Relaxed structures: F-43m CdS(100) on Pa-3 PtAs2(100)

2 cells of CdS(100) on 1 of PtAs2(100), with [001] along [010]; the film is strained by +2.3% and +2.3% in the plane and −3.8% along its normal. The learned potential PET-MAD placed the film on the substrate, for up to three pairs of terminations. DFT then relaxed up to 6 Å on each side of the interface, with the rest of the substrate held and the rest of the film rigid, and the same atoms of each slab alone.

The strained slab of F-43m CdS(100) alone (16 Cd and 16 S atoms), relaxed in r2SCAN+rVV10:
32
Lattice="5.9958 0 0 0 5.9958 0 0 0 33.6" pbc="T T F"
Cd 4.303 1.899 6.728
S 5.953 0.252 6.885
S 2.66 3.549 6.89
Cd 1.307 1.898 8.323
Cd 4.309 4.899 8.325
S 2.817 0.411 9.761
S 5.798 3.392 9.76
Cd 4.307 1.902 11.157
Cd 1.309 4.9 11.157
S 5.806 0.403 12.567
S 2.808 3.401 12.567
Cd 1.309 1.902 13.977
Cd 4.307 4.9 13.977
S 2.808 0.403 15.387
S 5.806 3.401 15.387
Cd 4.307 1.902 16.798
Cd 1.309 4.9 16.798
S 5.806 0.403 18.208
S 2.808 3.401 18.208
Cd 1.309 1.902 19.618
Cd 4.307 4.9 19.618
S 2.808 0.403 21.028
S 5.806 3.401 21.028
Cd 4.307 1.902 22.439
Cd 1.309 4.9 22.439
S 5.817 0.396 23.835
S 2.801 3.412 23.834
Cd 1.307 1.91 25.27
Cd 4.306 4.904 25.271
S 2.963 0.565 26.701
S 5.663 3.264 26.709
Cd 1.316 4.912 26.872

The interface (32 As, 16 Cd, 16 Pt and 16 S atoms), relaxed in r2SCAN+rVV10:
80
Lattice="5.9958 0 0 0 5.9958 0 0 0 60.48" pbc="T T F"
As 5.226 0.824 7.103
As 3.763 3.82 7.102
Pt 3.057 0.02 7.883
Pt 5.935 3.022 7.882
As 2.292 2.333 8.34
As 0.704 5.333 8.339
As 5.29 2.29 10.093
As 3.699 5.289 10.098
Pt 2.99 2.991 10.744
Pt 0.005 5.99 10.745
As 2.287 0.707 11.434
As 0.707 3.704 11.432
As 5.299 0.697 13.044
As 3.695 3.695 13.044
Pt 2.998 0 13.741
Pt 0 2.998 13.741
As 2.301 2.301 14.438
As 0.697 5.299 14.438
As 5.299 2.301 16.042
As 3.695 5.299 16.042
Pt 0 0 16.739
Pt 2.998 2.998 16.739
As 2.301 0.697 17.436
As 0.697 3.695 17.436
As 5.299 0.697 19.04
As 3.695 3.695 19.04
Pt 2.998 0 19.737
Pt 0 2.998 19.737
As 2.301 2.301 20.434
As 0.697 5.299 20.434
As 5.299 2.301 22.038
As 3.695 5.299 22.038
Pt 0 0 22.735
Pt 2.998 2.998 22.735
As 2.301 0.697 23.432
As 0.697 3.695 23.432
As 5.284 0.7 25.04
As 3.689 3.699 25.04
Pt 2.993 0.011 25.74
Pt 5.987 2.986 25.737
As 2.299 2.313 26.43
As 0.701 5.263 26.378
As 5.303 2.348 28.099
As 3.696 5.353 28.069
Pt 0.044 0.043 28.569
Pt 2.988 3.017 28.668
As 0.759 3.844 29.345
As 2.25 0.773 29.427
S 3.533 3.47 30.967
Cd 5.828 3.919 31.878
Cd 2.964 1.205 32.021
S 4.408 5.635 33.362
S 1.266 2.58 33.457
Cd 2.801 4.178 34.76
Cd 5.758 1.139 34.871
S 4.285 2.657 36.223
S 1.287 5.655 36.223
Cd 2.786 1.158 37.633
Cd 5.784 4.156 37.633
S 1.287 2.657 39.044
S 4.285 5.655 39.044
Cd 5.784 1.158 40.454
Cd 2.786 4.156 40.454
S 4.285 2.657 41.864
S 1.287 5.655 41.864
Cd 2.786 1.158 43.274
Cd 5.784 4.156 43.274
S 1.287 2.657 44.684
S 4.285 5.655 44.684
Cd 5.784 1.158 46.095
Cd 2.786 4.156 46.095
S 4.285 2.657 47.505
S 1.287 5.655 47.505
Cd 2.795 1.177 48.898
Cd 5.765 4.141 48.911
S 1.303 2.667 50.325
S 4.287 5.672 50.32
Cd 0.154 0.836 51.656
Cd 2.461 4.53 51.663
S 1.212 5.589 53.39

The strained slab of F-43m CdS(100) alone (16 Cd and 16 S atoms), relaxed in r2SCAN+rVV10:
32
Lattice="5.9958 0 0 0 5.9958 0 0 0 38.4" pbc="T T F"
S 4.34 2.567 7.673
Cd 3.066 1.537 9.401
Cd 5.372 3.835 9.405
S 1.24 2.678 10.745
S 4.229 5.667 10.738
Cd 5.76 1.142 12.153
Cd 2.733 4.178 12.168
S 4.246 2.663 13.56
S 1.248 5.661 13.56
Cd 2.747 1.164 14.97
Cd 5.745 4.162 14.97
S 1.248 2.663 16.38
S 4.246 5.661 16.38
Cd 5.745 1.164 17.79
Cd 2.747 4.162 17.79
S 4.246 2.663 19.2
S 1.248 5.661 19.2
Cd 2.747 1.164 20.611
Cd 5.745 4.162 20.611
S 1.248 2.663 22.021
S 4.246 5.661 22.021
Cd 5.745 1.164 23.431
Cd 2.747 4.162 23.431
S 4.246 2.663 24.841
S 1.248 5.661 24.841
Cd 2.756 1.183 26.235
Cd 5.726 4.147 26.247
S 1.264 2.673 27.662
S 4.247 5.678 27.657
Cd 0.115 0.842 28.993
Cd 2.422 4.536 28.999
S 1.173 5.595 30.727
